Relaxed structures: In0.625Al0.25Ga0.125As/InAs0.0625P0.9375 on InP(001)

Each layer is strained to the substrate's lattice, and an alloy is one quasirandom cell.

A superlattice of the two layers (Al7As26Ga4In37P22), relaxed in r2SCAN:
96
Lattice="8.3226 0 0 0 8.3226 0 0 0 35.6236" pbc="T T T"
Ga 4.193 4.18 0.779
Al 8.294 4.178 0.768
In 4.184 8.31 0.755
In 8.3 8.309 0.757
As 2.079 4.242 2.118
As 6.248 4.162 2.216
As 2.081 8.239 2.281
As 6.241 0.007 2.364
Ga 2.083 6.203 3.632
Al 6.24 6.217 3.639
In 2.081 2.12 3.691
Al 6.24 2.111 3.659
As 4.164 6.231 4.997
As 8.319 6.23 4.995
As 4.281 2.085 5.127
As 8.202 2.085 5.125
In 4.201 4.2 6.648
In 8.282 4.2 6.646
In 4.198 8.278 6.659
In 8.284 8.278 6.659
As 2.08 0.002 8.204
As 2.08 4.162 8.152
As 6.242 4.274 8.274
As 6.24 8.213 8.325
In 2.081 2.112 9.761
In 6.244 2.111 9.762
In 2.08 6.214 9.757
Al 6.243 6.211 9.76
As 8.213 6.145 11.228
As 4.27 6.152 11.227
As 4.162 2.174 11.35
As 0.003 2.173 11.352
Ga 4.199 4.204 12.745
Al 8.293 4.2 12.739
In 4.205 8.285 12.764
In 8.281 8.282 12.761
As 2.081 4.275 14.078
As 6.249 4.17 14.188
As 2.081 8.21 14.266
As 6.243 0.001 14.399
In 2.082 2.128 15.624
Ga 2.083 6.194 15.645
Al 6.241 6.195 15.65
Al 6.241 2.135 15.65
As 4.167 6.199 17.009
As 8.318 6.198 17.008
As 4.26 2.118 17.087
As 8.224 2.119 17.085
In 4.218 8.299 18.591
In 8.266 8.299 18.589
In 4.176 4.181 18.687
In 8.308 4.181 18.687
P 2.081 4.164 20.146
As 2.08 8.321 20.105
P 6.242 8.303 20.143
P 6.242 4.178 20.18
In 6.242 2.073 21.625
In 2.08 2.111 21.655
In 2.08 6.212 21.661
In 6.242 6.248 21.66
P 4.168 2.084 23.124
P 8.316 2.084 23.124
P 0 6.239 23.138
P 4.161 6.239 23.138
In 0.002 0.003 24.607
In 4.158 0.003 24.607
In 4.164 4.158 24.617
In 8.32 4.158 24.617
P 2.08 0.001 26.088
P 6.242 0 26.085
P 2.08 4.16 26.101
P 6.242 4.161 26.097
In 2.08 2.072 27.577
In 6.242 2.078 27.568
In 6.242 6.244 27.569
In 2.08 6.25 27.577
P 4.165 2.073 29.052
P 8.318 2.072 29.052
P 4.166 6.251 29.057
P 8.317 6.251 29.056
In 4.198 0.003 30.549
In 0.002 4.159 30.519
In 4.159 4.159 30.52
In 8.286 0.003 30.55
P 2.08 4.159 31.996
P 6.242 4.152 31.982
As 2.082 0.004 32.1
P 6.241 0.011 32.083
In 6.241 2.131 33.533
In 6.241 6.196 33.493
In 2.081 2.17 33.578
In 2.08 6.155 33.569
P 4.173 2.198 35.049
P 4.19 6.128 35.014
P 8.292 6.127 35.016
P 8.31 2.197 35.051
